Relaxed structures: amorphous Sn56Ga23In21 oxide

A learned potential made each cell by melting and quenching, and DFT then relaxed it at 0 K.

A cell of the glass, with its volume free (Ga8In8O64Sn20), relaxed in r2SCAN+rVV10:
100
Lattice="10.9371 0 0 0 10.9371 0 0 0 10.9371" pbc="T T T"
O 4.484 6.49 0.002
O 10.782 2.296 0.083
O 5.011 9.456 0.175
O 9.838 4.888 0.526
In 4.208 1.918 0.645
O 2.018 5.273 0.55
O 2.531 8.652 0.765
Sn 6.776 8.684 0.826
Sn 10.69 0.457 1.041
O 8.008 2.275 0.979
O 8.664 7.727 1.143
Sn 3.911 5.099 1.356
O 0.145 9.38 1.446
O 7.209 10.643 1.566
O 5.891 5.096 1.733
In 0.505 4.975 1.844
Ga 10.133 8.052 2.236
In 2.618 10.079 2.214
O 4.002 0.635 2.28
O 3.428 3.316 2.315
O 1.259 0.786 2.36
O 5.891 2.284 2.726
O 6.114 8.075 2.657
O 9.673 0.915 2.764
Sn 7.673 1.268 2.859
O 3.265 6.247 2.86
O 0.234 6.71 2.992
O 10.905 3.583 3.26
Sn 6.473 4.327 3.376
O 8.31 5.621 3.462
O 9.132 8.659 3.615
Sn 4.104 2.052 3.796
O 8.016 3.085 3.788
Sn 0.314 1.647 3.941
Sn 7.518 7.431 3.937
O 3.338 9.136 3.938
Sn 4.255 7.274 4.176
O 5.95 6.131 4.541
O 7.777 0.264 4.619
Sn 9.421 4.252 4.575
O 2.256 1.78 4.69
O 5.337 3.6 4.967
In 0.86 6.899 5.006
O 4.925 0.625 5.102
O 0.245 0.142 5.304
In 9.34 9.782 5.441
O 7.478 8.554 5.533
Ga 4.016 9.958 5.546
O 10.138 2.57 5.567
O 2.799 6.71 5.576
O 10.72 5.27 5.653
O 4.815 8.308 5.928
O 10.659 8.251 6.041
Sn 6.68 0.706 6.208
O 8.254 4.881 6.223
Sn 1.768 0.945 6.589
Sn 6.34 4.338 6.636
O 7.391 2.472 6.687
O 2.721 10.18 6.792
O 3.091 2.315 7.126
O 8.737 0.159 7.177
Sn 9.385 2.047 7.401
Ga 9.942 5.189 7.382
In 6.599 8.134 7.379
O 5.833 10.403 7.44
In 3.519 7.272 7.463
O 5.898 6.15 7.568
O 0.594 6.309 7.833
Ga 10.254 7.805 7.808
O 8.535 8.686 7.812
O 0.353 1.319 8.023
O 5.438 3.661 8.26
O 9.844 3.694 8.432
O 9.102 6.406 8.505
O 3.311 5.477 8.563
Sn 3.479 3.378 8.747
O 4.769 8.479 8.732
O 10.753 9.274 8.838
Ga 9.007 10.087 8.892
O 8.338 1.839 9.246
O 1.482 3.753 9.226
O 2.309 7.793 9.311
Ga 5.391 10.232 9.299
Sn 1.509 5.779 9.56
Ga 1.134 1.843 9.697
In 5.77 5.403 9.68
O 7.224 9.894 9.783
O 2.98 1.72 9.884
O 5.537 1.017 10.146
O 7.688 4.714 10.118
O 6.969 7.264 10.272
Sn 9.078 3.315 10.445
Sn 8.822 6.422 10.497
Ga 3.864 8.11 10.481
Sn 0.936 8.915 10.46
O 1.179 0.012 10.575
O 0.021 7.047 10.586
Sn 7.437 0.757 10.736
O 4.423 3.848 10.664
O 9.313 10.78 10.661

A cell of the glass, with its volume free (Ga9In7O64Sn20), relaxed in r2SCAN+rVV10:
100
Lattice="10.8337 0 0 0 10.8337 0 0 0 10.8337" pbc="T T T"
O 5.933 9.511 0.034
O 0.342 0.82 0.14
O 4.654 6.65 0.142
O 7.366 7.273 0.123
O 3.497 1.675 0.228
O 0.658 3.68 0.283
O 0.651 7.786 0.304
Sn 2.658 7.223 0.444
Sn 8.23 5.395 0.528
O 8.29 0.265 0.659
O 8.62 3.298 0.732
In 10.069 10.086 0.871
Ga 1.946 1.028 1.035
O 6.255 1.983 1.234
Sn 5.785 7.766 1.297
O 4.363 4.045 1.539
O 3.846 8.57 1.472
Sn 6.71 0.007 1.811
In 2.113 4.334 1.789
Ga 4.425 2.146 1.928
O 9.451 6.002 1.975
O 1.72 6.459 2.089
Ga 10.805 7.304 2.15
O 1.821 10.311 2.061
O 4.774 0.25 2.384
O 2.192 2.303 2.414
Ga 7.745 2.829 2.364
O 6.894 8.955 2.565
O 10.291 9.053 2.624
O 7.07 4.504 2.663
O 5.573 6.672 2.958
Sn 3.563 9.657 3.165
O 7.568 1.153 3.3
Sn 5.209 4.705 3.511
O 0.594 4.569 3.561
O 9.153 3.201 3.704
O 3.231 5.055 3.652
O 10.525 0.801 3.783
O 4.835 2.661 3.75
O 2.123 8.368 3.932
In 0.779 2.583 3.99
Sn 9.449 5.291 3.969
Sn 0.795 9.93 3.959
O 10.749 6.922 4.091
Ga 6.52 7.825 4.141
Sn 1.842 6.326 4.272
O 8.04 6.687 4.408
O 4.866 8.859 4.438
O 2.65 0.105 4.476
Sn 8.843 1.429 4.814
In 3.872 1.627 5.329
O 5.701 5.134 5.432
O 2.04 2.842 5.576
O 0.459 9.765 5.943
O 6.585 8.055 6.013
O 8.457 10.648 5.965
O 10.179 2.355 6.096
O 9.395 5.072 6.056
O 7.553 2.328 6.235
O 2.108 6.05 6.172
O 5.379 0.083 6.253
Ga 5.083 9.081 6.33
In 7.843 6.505 6.505
O 3.287 8.72 6.944
O 4.757 2.563 7.008
O 2.744 0.959 7.152
Sn 1.067 2.258 7.223
Sn 5.329 4.423 7.247
Sn 6.895 0.749 7.341
Sn 8.897 3.58 7.307
Sn 9.756 9.819 7.313
O 7.27 4.825 7.729
Sn 1.922 10.059 7.667
Sn 2.769 6.892 7.774
O 8.834 7.878 7.898
O 0.261 0.504 8.045
O 4.406 5.895 8.152
O 0.507 8.725 8.248
O 10.683 3.5 8.411
O 5.748 8.866 8.36
O 8.147 10.438 8.478
O 2.284 3.032 8.67
O 1.131 6.107 8.733
Sn 3.871 1.766 8.928
O 8.379 2.331 8.857
O 5.811 1.019 9.049
O 4.899 3.511 9.336
O 3.186 10.623 9.279
Sn 10.437 7.312 9.407
O 3.028 8.075 9.484
Sn 7.468 8.797 9.497
Ga 1.319 4.414 9.555
Ga 4.464 9.345 9.608
O 9.47 5.643 9.825
In 6.78 2.645 10.162
O 9.348 8.836 10.223
In 10.034 2.408 10.292
O 6.585 4.687 10.61
Ga 4.68 4.835 10.657
O 2.701 5.213 10.65

A cell of the glass, with its volume free (Ga8In8O64Sn20), relaxed in r2SCAN+rVV10:
100
Lattice="10.9277 0 0 0 10.9277 0 0 0 10.9277" pbc="T T T"
O 2.561 0.775 0.251
Sn 7.379 7.916 0.389
In 6.334 4.574 0.47
In 6.237 0.998 0.627
O 10.743 0.882 0.796
O 5.802 6.658 0.796
O 4.811 2.725 0.874
O 10.638 6.646 0.876
Sn 9.5 2.724 0.965
O 7.074 9.817 0.971
Sn 3.6 10.166 0.997
In 9.052 10.43 0.997
O 2.674 4.167 1.17
Sn 1.463 5.778 1.192
O 8.103 1.373 1.393
O 8.181 4.231 1.39
O 10.918 4.045 1.464
O 2.704 6.969 2.238
O 8.108 7.395 2.197
O 4.771 0.468 2.269
In 9.393 5.739 2.303
O 4.445 8.836 2.331
O 1.971 10.027 2.447
O 5.093 4.794 2.475
Sn 4.703 6.756 2.453
Sn 3.782 3.273 2.653
Sn 0.612 0.573 2.798
O 1.927 2.122 2.808
O 9.93 10.229 2.92
O 10.157 2.186 3.052
Ga 0.669 3.573 3.23
O 0.547 5.622 3.246
O 7.021 9.422 3.713
Sn 5.225 10.15 3.767
In 2.232 8.455 3.851
Ga 7.441 7.494 3.985
O 4.672 2.49 4.226
O 8.392 5.849 4.192
O 5.607 7.166 4.176
O 2.333 4.081 4.297
Ga 8.652 10.075 4.266
O 0.288 0.84 4.956
O 10.586 3.798 5.025
Ga 1.379 5.611 4.977
O 2.779 6.79 5.032
O 8.881 8.379 4.968
O 3.86 9.299 5.022
O 8.142 0.71 5.061
Sn 9.58 2.045 5.095
O 7.903 3.307 5.097
O 0.836 9.03 5.328
O 5.473 0.341 5.493
Sn 6.269 2.207 5.516
Sn 9.049 4.95 5.789
In 3.119 2.874 5.857
O 10.781 6.189 5.946
O 2.773 0.852 6.072
In 4.41 7.389 6.276
Sn 10.256 8.068 6.376
O 4.985 3.527 6.545
Ga 4.01 10.484 6.586
Sn 1.045 10.794 6.583
O 6.182 6.546 6.727
O 10.127 10.048 7.052
O 9.615 2.483 7.188
O 1.879 3.898 7.179
O 6.767 2.004 7.484
O 4.99 9.264 7.529
O 8.575 5.161 7.648
O 2.405 9.721 7.611
O 8.684 7.984 7.829
O 2.973 6.92 7.88
O 0.744 1.08 8.219
Sn 0.333 3.076 8.326
Sn 7.212 6.527 8.376
O 0.161 7.801 8.355
Sn 5.36 3.294 8.514
Sn 8.281 1.949 8.74
Ga 2.301 5.354 8.651
O 0.397 4.993 8.805
O 4.079 1.839 8.896
Sn 9.685 9.456 8.937
Sn 2.003 8.331 9.063
O 6.199 4.938 9.278
Ga 5.063 9.288 9.347
O 3.648 4.357 9.436
O 8.69 0.167 9.502
O 6.452 8.122 9.51
O 9.623 2.925 9.839
In 10.206 6.386 9.774
O 0.644 9.815 9.85
O 6.775 2.494 10.035
O 1.245 2.646 10.1
Ga 0.979 0.703 10.155
O 8.196 6.303 10.216
O 1.831 6.534 10.231
O 3.463 8.795 10.346
Sn 3.182 2.686 10.507
O 5.007 10.71 10.49
O 9.253 8.69 10.723

A cell of the glass, with its volume free (Ga8In8O66Sn21), relaxed in r2SCAN+rVV10:
103
Lattice="10.9586 0 0 0 10.9586 0 0 0 10.9586" pbc="T T T"
O 9.037 2.269 -0.001
O 9.047 7.906 0.402
O 0.722 9.844 0.557
O 5.878 7.431 0.824
Sn 5.398 9.452 1.039
O 3.788 2.925 1.073
Sn 8.658 5.779 1.072
O 10.58 5.366 1.176
Sn 2.762 1.256 1.287
O 6.821 0.947 1.385
O 0.774 1.339 1.61
In 6.307 3.016 1.714
O 1.962 4.809 1.672
O 9.173 10.689 1.745
O 4.161 10.888 1.682
O 5.296 5.03 1.936
Ga 8.645 8.658 2.043
O 8.104 4.074 2.186
Sn 0.206 10.396 2.401
O 6.984 9.449 2.516
O 4.45 8.621 2.641
Sn 3.575 4.277 2.717
O 8.233 6.881 2.678
Ga 0.521 4.676 2.756
Sn 5.333 6.836 2.781
Ga 7.77 0.296 2.881
O 1.762 9.172 3.086
O 10.004 8.827 3.341
O 2.64 0.967 3.441
O 5.013 2.927 3.425
O 10.67 3.247 3.593
O 3.501 6.22 3.576
Sn 3.499 10.102 3.62
O 0.385 6.267 3.696
O 7.337 1.962 3.762
Sn 8.745 3.364 4.004
O 2.274 3.782 4.135
O 10.875 0.296 4.197
Sn 1.839 7.49 4.312
O 5.299 10.775 4.268
In 9.481 6.806 4.508
O 6.174 7.327 4.473
O 8.094 10.622 4.655
In 1.209 1.962 4.773
Sn 6.666 9.197 4.839
Sn 5.559 1.734 4.928
O 8.274 5.076 4.899
O 3.278 8.691 5.145
Ga 9.975 9.77 5.093
O 8.558 8.368 5.601
O 0.407 8.377 5.662
O 4.133 2.596 6.013
O 8.942 2.735 5.95
In 3.026 4.42 6.112
O 2.227 6.423 6.075
O 1.955 0.624 6.412
O 1.187 3.412 6.44
O 10.256 6.008 6.404
O 5.519 9.022 6.481
O 6.204 0.899 6.607
O 4.671 5.754 6.711
O 9.929 10.721 6.703
Sn 3.982 7.662 6.783
Sn 8.783 4.692 6.855
In 8.248 0.946 6.969
O 7.678 6.453 7.427
Sn 0.724 7.14 7.401
Ga 0.552 0.139 7.5
Ga 8.49 8.086 7.463
In 3.51 1.416 7.608
O 7.055 3.982 7.755
Ga 6.109 5.627 7.906
O 7.744 9.703 7.942
O 2.505 8.113 8.075
Sn 0.765 3.551 8.375
O 9.663 3.86 8.446
O 10.046 7.901 8.42
Sn 5.847 9.722 8.389
O 3.092 3.255 8.479
O 4.048 10.579 8.502
O 0.268 1.609 8.558
O 1.101 5.541 8.62
O 5.196 7.805 8.628
O 0.815 9.844 8.816
O 7.629 1.45 8.9
Sn 7.918 3.4 9.584
O 5.512 5.436 9.587
Sn 2.525 9.619 9.736
O 9.576 10.633 10.014
In 4.238 3.884 10.129
Sn 10.46 8.823 10.22
O 8.13 5.254 10.28
Ga 4.669 6.949 10.308
O 2.426 0.664 10.351
O 0.966 3.539 10.377
O 1.019 7.522 10.429
O 6.419 10.107 10.366
In 0.031 1.411 10.606
O 6.155 2.999 10.592
O 3.259 5.737 10.615
Sn 7.945 0.542 10.696
Sn 1.258 5.565 10.785
O 3.875 8.695 10.792

A cell of the glass, with its volume free (Ga9In7O64Sn20), relaxed in r2SCAN+rVV10:
100
Lattice="10.9191 0 0 0 10.9191 0 0 0 10.9191" pbc="T T T"
O 9.315 8.786 0.002
O 2.307 1.558 0.206
O 1.096 3.994 0.164
O 3.668 5.989 0.196
O 3.282 9.14 0.242
Ga 0.362 2.157 0.268
Ga 8.551 10.582 0.286
O 6.23 4.707 0.374
O 0.688 7.093 0.481
Ga 7.255 7.733 0.777
O 7.537 2.526 0.89
Sn 5.558 2.787 0.91
Sn 5.108 9.711 0.925
O 5.177 0.791 1.347
O 9.542 0.928 1.251
O 7.284 9.634 1.381
O 0.826 9.912 1.4
O 3.805 3.601 1.511
O 5.528 7.721 1.548
In 0.511 5.277 1.627
Sn 10.464 8.241 1.686
O 8.544 7.04 1.897
Ga 3.766 5.517 1.974
O 0.66 2.149 2.148
O 9.673 4.281 2.152
Sn 10.824 0.309 2.696
Sn 2.457 2.764 2.738
In 8.324 2.401 2.798
O 2.168 4.798 2.935
O 3.04 7.149 2.947
O 9.578 9.572 2.86
O 3.055 0.891 3.02
O 4.741 9.673 3.018
O 10.848 6.77 3.08
O 5.646 2.723 3.153
O 5.186 5.631 3.24
Sn 5.166 0.722 3.423
Sn 8.979 5.715 3.357
O 7.159 0.518 3.538
Ga 7.825 9.716 3.534
Sn 4.978 7.725 3.582
O 7.763 4.212 3.907
O 9.675 1.428 4.027
Ga 5.938 4.232 4.213
O 6.847 8.232 4.295
O 0.735 10.743 4.468
Sn 2.184 6.295 4.623
Ga 2.449 0.639 4.834
O 2.085 2.531 4.784
O 0.551 5.028 5.01
O 4.388 0.785 5.22
O 8.913 6.537 5.199
O 4.022 7.158 5.338
O 8.691 9.71 5.294
Sn 9.996 0.363 5.698
O 1.089 7.543 5.898
O 5.561 4.363 5.978
O 2.789 5.091 6.246
Sn 7.886 8.075 6.211
Sn 10.543 6.186 6.395
O 2.457 10.564 6.388
Sn 1.473 3.494 6.469
O 0.295 1.841 6.797
Sn 4.597 5.954 6.903
O 8.657 1.18 7.007
O 6.388 7.011 7.094
O 4.898 9.372 7.106
Sn 4.211 0.263 7.196
In 1.286 9.167 7.217
O 3.708 2.288 7.403
O 10.631 4.452 7.355
O 10.514 10.322 7.418
O 9.529 7.494 7.5
O 6 1.04 7.644
In 5.873 3.118 7.799
O 7.561 9.223 7.87
Ga 7.472 0.123 8.029
Sn 10.086 1.275 8.479
O 7.706 3.529 8.499
O 4.858 4.823 8.544
O 1.741 3.432 8.566
Sn 5.785 8.433 8.594
O 4.103 7.229 8.655
O 1.005 6.378 8.781
O 3.098 0.221 9.005
Sn 0.234 4.585 9.322
O 1.222 8.922 9.31
Sn 3.14 2.234 9.368
In 10.22 7.568 9.487
O 8.469 0.449 9.556
O 10.062 2.862 9.815
O 4.985 2.536 9.938
O 0.288 0.61 9.998
O 6.625 7.112 10.027
O 5.868 9.834 10.011
O 9.574 5.59 10.142
Ga 5.248 5.748 10.105
In 2.491 7.343 10.078
In 8.113 4.049 10.38
Sn 1.911 10.468 10.561

A cell of the glass, with its volume free (Ga8In8O64Sn20), relaxed in r2SCAN+rVV10:
100
Lattice="10.7745 0 0 0 10.7745 0 0 0 10.7745" pbc="T T T"
O 7.663 5.362 0.013
O 0.982 2.617 0.317
O 2.069 5.823 0.267
O 9.121 2.526 0.498
O 10.163 4.929 0.73
O 4.152 8.264 0.667
In 8.637 9.422 0.695
O 10.361 10.767 0.948
Ga 7.441 1.757 0.996
O 2.643 0.602 1.246
O 0.688 7.934 1.408
Sn 1.292 9.925 1.544
O 7.322 0.058 1.743
O 6.923 3.258 1.834
O 3.099 3.368 1.766
In 2.718 7.302 1.83
In 4.936 9.975 1.829
Sn 0.123 3.304 1.972
In 8.206 5.043 2.13
O 4.181 6.027 2.448
O 4.872 1.146 2.591
O 8.802 8.757 2.695
O 3.099 9.306 2.796
Sn 2.992 1.659 2.978
O 0.894 1.736 3.067
Ga 3.072 4.643 3.099
O 6.065 8.749 3.196
O 9.397 3.529 3.299
O 1.186 4.475 3.287
O 6.624 5.301 3.412
O 9.627 6.101 3.412
O 0.588 9.748 3.436
Sn 10.462 7.906 3.533
In 6.032 2.854 3.589
O 1.585 7.143 3.734
Sn 5.494 6.842 3.805
Sn 7.632 10.09 3.75
O 4.001 3.046 4.284
O 6.757 1.033 4.43
O 9.319 0.246 4.568
Ga 0.48 0.558 4.552
O 2.469 0.572 4.647
Sn 10.392 4.662 4.747
Ga 3.142 9.572 4.718
O 3.464 5.372 4.763
O 4.107 7.856 4.951
O 6.869 3.415 5.523
O 9.831 8.169 5.45
Sn 2.325 6.872 5.588
O 6.198 6.619 5.742
O 7.468 9.378 5.665
O 4.622 10.251 5.717
O 0.5 3.18 5.865
O 0.528 6.034 6.028
Ga 7.079 1.682 6.103
Sn 3.726 3.987 6.147
O 8.947 5.238 6.126
O 2.044 8.763 6.138
Sn 9.333 9.992 6.361
O 0.356 0.188 6.46
In 5.686 8.534 6.474
Sn 7.051 5.076 6.751
Ga 4.024 0.735 6.886
O 2.973 2.321 6.951
O 2.874 5.604 7.082
Sn 9.765 6.868 7.126
O 8.247 0.803 7.234
O 5.198 4.401 7.366
O 5.689 1.491 7.487
Sn 1.013 2.742 7.721
O 7.763 6.811 7.941
O 10.027 8.789 7.916
In 1.347 9.451 8.042
O 3.333 10.396 8.191
O 6.265 9.45 8.275
O 4.42 7.411 8.428
O 7.468 3.976 8.453
O 9.988 2.722 8.744
Sn 6.978 0.447 8.796
O 1.179 1.031 8.907
O 10.042 5.708 8.896
O 1.437 7.344 8.905
O 1.813 4.139 8.966
Sn 2.992 6.019 9.017
In 5.492 3.432 9.247
O 8.668 0.041 9.817
Sn 9.004 4.158 9.784
Ga 7.869 6.95 9.804
Sn 5.136 8.63 9.782
O 3.742 2.304 9.856
Sn 3.075 0.477 10.014
O 6.683 1.928 10.087
O 4.213 4.835 10.093
Sn 10.358 1.267 10.175
O 1.79 9.698 10.287
O 5.011 10.551 10.445
Sn 0.279 6.631 10.509
O 9.405 7.73 10.521
Ga 2.662 3.647 10.67
O 6.887 8.255 10.673
